Relaxed structures: P6/mmm HfB2(0001) on Fm-3m Cs2GeF6(111)

4 cells of HfB2(0001) on 1 of Cs2GeF6(111), with [2-1-10] along [10-1]; the film is strained by −0.3% and −0.3% in the plane and +0.4% along its normal. The learned potential PET-MAD placed the film on the substrate, for up to three pairs of terminations. DFT then relaxed up to 6 Å on each side of the interface, with the rest of the substrate held and the rest of the film rigid, and the same atoms of each slab alone.

The interface (32 B, 8 Cs, 24 F, 4 Ge and 16 Hf atoms), relaxed in r2SCAN+rVV10:
84
Lattice="6.248 0 0 -3.124 5.4109 0 0 0 48" pbc="T T F"
Cs 0.001 3.604 7.406
F 1.285 0.745 7.61
F 4.955 0.741 7.611
F 3.121 3.922 7.609
Ge 6.247 0 8.625
F -0.006 1.473 9.684
F -1.85 4.674 9.683
F 1.847 4.672 9.684
Cs 3.127 1.805 9.964
Cs 0 0 12.518
F 3.124 0.324 12.747
F 1.842 2.544 12.747
F 4.406 2.544 12.747
Ge 3.124 1.804 13.794
F 1.842 1.064 14.84
F 4.406 1.064 14.84
F 3.124 3.284 14.84
Cs 0 3.607 15.069
Cs 3.124 1.804 17.62
F 0 2.127 17.849
F -1.282 4.347 17.849
F 1.282 4.347 17.849
Ge 0 3.607 18.895
F -1.282 2.867 19.942
F 1.282 2.867 19.942
F 0 5.087 19.942
Cs 0 0 20.171
Cs 0.003 3.611 22.737
F 1.33 0.766 23.027
F 4.929 0.767 23.019
F 3.128 3.885 23.036
Ge 0.001 0.009 24.112
Cs 3.13 1.807 25.343
F -0.013 1.918 26.449
F -1.492 4.493 26.458
F 1.47 4.499 26.451
Hf -0.01 1.828 28.425
Hf -1.575 4.54 28.437
Hf 1.556 4.541 28.426
Hf 3.115 1.833 28.734
B -0.009 0.029 30.246
B -0.01 3.637 30.238
B 3.116 0.017 30.279
B 1.541 0.927 30.28
B 4.687 0.926 30.28
B -1.56 2.74 30.279
B 1.542 2.741 30.279
B 3.113 3.649 30.281
Hf -0.009 1.833 32.031
Hf 3.115 1.833 32.034
Hf -1.571 4.539 32.031
Hf 1.553 4.539 32.031
B -0.009 0.03 33.756
B 3.115 0.03 33.756
B 1.553 0.932 33.756
B 4.677 0.932 33.756
B -1.571 2.735 33.756
B 1.553 2.735 33.756
B -0.01 3.637 33.756
B 3.115 3.637 33.756
Hf -0.009 1.833 35.501
Hf 3.115 1.833 35.501
Hf -1.571 4.539 35.501
Hf 1.553 4.539 35.501
B -0.009 0.028 37.223
B 3.115 0.028 37.223
B 1.552 0.929 37.222
B 4.676 0.929 37.222
B -1.571 2.733 37.223
B 1.553 2.733 37.223
B -0.01 3.635 37.222
B 3.115 3.635 37.222
Hf -0.01 1.832 38.971
Hf 3.114 1.832 38.971
Hf -1.572 4.537 38.971
Hf 1.552 4.537 38.971
B -0.008 0.027 40.581
B 3.116 0.027 40.581
B 1.556 0.929 40.58
B 4.68 0.929 40.58
B -1.57 2.732 40.581
B 1.554 2.732 40.581
B -0.006 3.635 40.58
B 3.118 3.635 40.58

The strained slab of P6/mmm HfB2(0001) alone (32 B and 16 Hf atoms), relaxed in r2SCAN+rVV10:
48
Lattice="6.248 0 0 -3.124 5.4109 0 0 0 25.6" pbc="T T F"
Hf -0.007 1.835 6.803
Hf 3.117 1.835 6.803
Hf -1.569 4.541 6.803
Hf 1.555 4.541 6.803
B -0.006 0.031 8.486
B 3.118 0.031 8.486
B 1.554 0.934 8.486
B 4.678 0.934 8.486
B -1.568 2.737 8.486
B 1.556 2.737 8.486
B -0.008 3.639 8.486
B 3.116 3.639 8.486
Hf -0.007 1.835 10.23
Hf 3.117 1.835 10.23
Hf -1.569 4.541 10.23
Hf 1.555 4.541 10.23
B -0.007 0.032 11.966
B 3.117 0.032 11.966
B 1.555 0.933 11.966
B 4.679 0.933 11.966
B -1.569 2.737 11.966
B 1.555 2.737 11.966
B -0.007 3.639 11.966
B 3.117 3.639 11.966
Hf -0.007 1.835 13.711
Hf 3.117 1.835 13.711
Hf -1.569 4.541 13.711
Hf 1.555 4.541 13.711
B -0.007 0.03 15.433
B 3.117 0.03 15.433
B 1.555 0.931 15.433
B 4.679 0.931 15.433
B -1.569 2.735 15.433
B 1.555 2.735 15.433
B -0.007 3.637 15.433
B 3.117 3.637 15.433
Hf -0.008 1.833 17.182
Hf 3.116 1.833 17.182
Hf -1.57 4.539 17.182
Hf 1.554 4.539 17.182
B -0.006 0.029 18.791
B 3.118 0.029 18.791
B 1.558 0.931 18.79
B 4.682 0.931 18.79
B -1.568 2.734 18.791
B 1.556 2.734 18.791
B -0.004 3.636 18.79
B 3.12 3.636 18.79
